Relaxed crystal structures

Pb8O5(AsO4)2 (C2/m), relaxed in r2SCAN:
{"group": "C2/m", "cell": {"a": 10.845, "b": 10.514, "c": 14.744, "beta": 98.08}, "sites": [["Pb", "4i", 0.0679, 0, 0.2171], ["Pb", "4i", 0.1729, 0, 0.6168], ["Pb", "4i", 0.2386, 0, 0.9831], ["Pb", "4i", 0.4271, 0, 0.8009], ["Pb", "8j", 0.0856, 0.2536, 0.4027], ["Pb", "8j", 0.1905, 0.233, 0.7957], ["As", "4g", 0, 0.2469, 0], ["As", "4i", 0.3432, 0, 0.4048], ["O", "4i", 0.1878, 0, 0.3671], ["O", "4i", 0.2286, 0, 0.8337], ["O", "4i", 0.3621, 0, 0.5205], ["O", "8j", 0.0318, 0.1408, 0.7093], ["O", "8j", 0.0747, 0.1533, 0.9309], ["O", "8j", 0.0974, 0.3674, 0.6388], ["O", "8j", 0.1046, 0.338, 0.067], ["O", "8j", 0.1869, 0.3586, 0.3052]]}

PbHfO3 (Pbam), relaxed in PBEsol:
{"group": "Pbam", "cell": {"a": 5.839, "b": 11.696, "c": 8.151}, "sites": [["Pb", "4g", 0.7047, 0.1237, 0], ["Pb", "4h", 0.7114, 0.1288, 0.5], ["Hf", "8i", 0.2427, 0.1243, 0.2497], ["O", "4g", 0.272, 0.1558, 0], ["O", "4h", 0.2954, 0.0955, 0.5], ["O", "8i", 0.0281, 0.2606, 0.2802], ["O", "4f", 0, 0.5, 0.2054], ["O", "4e", 0, 0, 0.2291]]}

PbZrO3 (Ima2), relaxed in r2SCAN:
{"group": "Ima2", "cell": {"a": 8.229, "b": 17.719, "c": 5.902}, "sites": [["Pb", "4b", 0.25, -0.0045, 0.456], ["Pb", "4b", 0.25, 0.1686, 0.0482], ["Pb", "4b", 0.25, 0.8311, 0.0594], ["Zr", "4a", 0, 0, 0.9957], ["Zr", "8c", 0, 0.1661, 0.5165], ["O", "4b", 0.25, 0.0235, 0.0488], ["O", "4b", 0.25, 0.1506, 0.4552], ["O", "4b", 0.25, 0.8132, 0.4802], ["O", "8c", 0.9541, 0.0795, 0.2682], ["O", "8c", 0.9775, 0.0871, 0.7677], ["O", "8c", 0.023, 0.2392, 0.2154]]}

PbZrO3 (Ima2), relaxed in PBEsol:
{"group": "Ima2", "cell": {"a": 8.185, "b": 17.635, "c": 5.863}, "sites": [["Pb", "4b", 0.25, -0.0037, 0.461], ["Pb", "4b", 0.25, 0.1682, 0.0426], ["Pb", "4b", 0.25, 0.832, 0.0544], ["Zr", "4a", 0, 0, 0.9972], ["Zr", "8c", -0.0001, 0.1663, 0.5146], ["O", "4b", 0.25, 0.0243, 0.0472], ["O", "4b", 0.25, 0.1492, 0.4559], ["O", "4b", 0.25, 0.812, 0.4805], ["O", "8c", 0.9534, 0.0793, 0.2687], ["O", "8c", 0.9754, 0.0874, 0.7684], ["O", "8c", 0.0246, 0.2389, 0.2146]]}
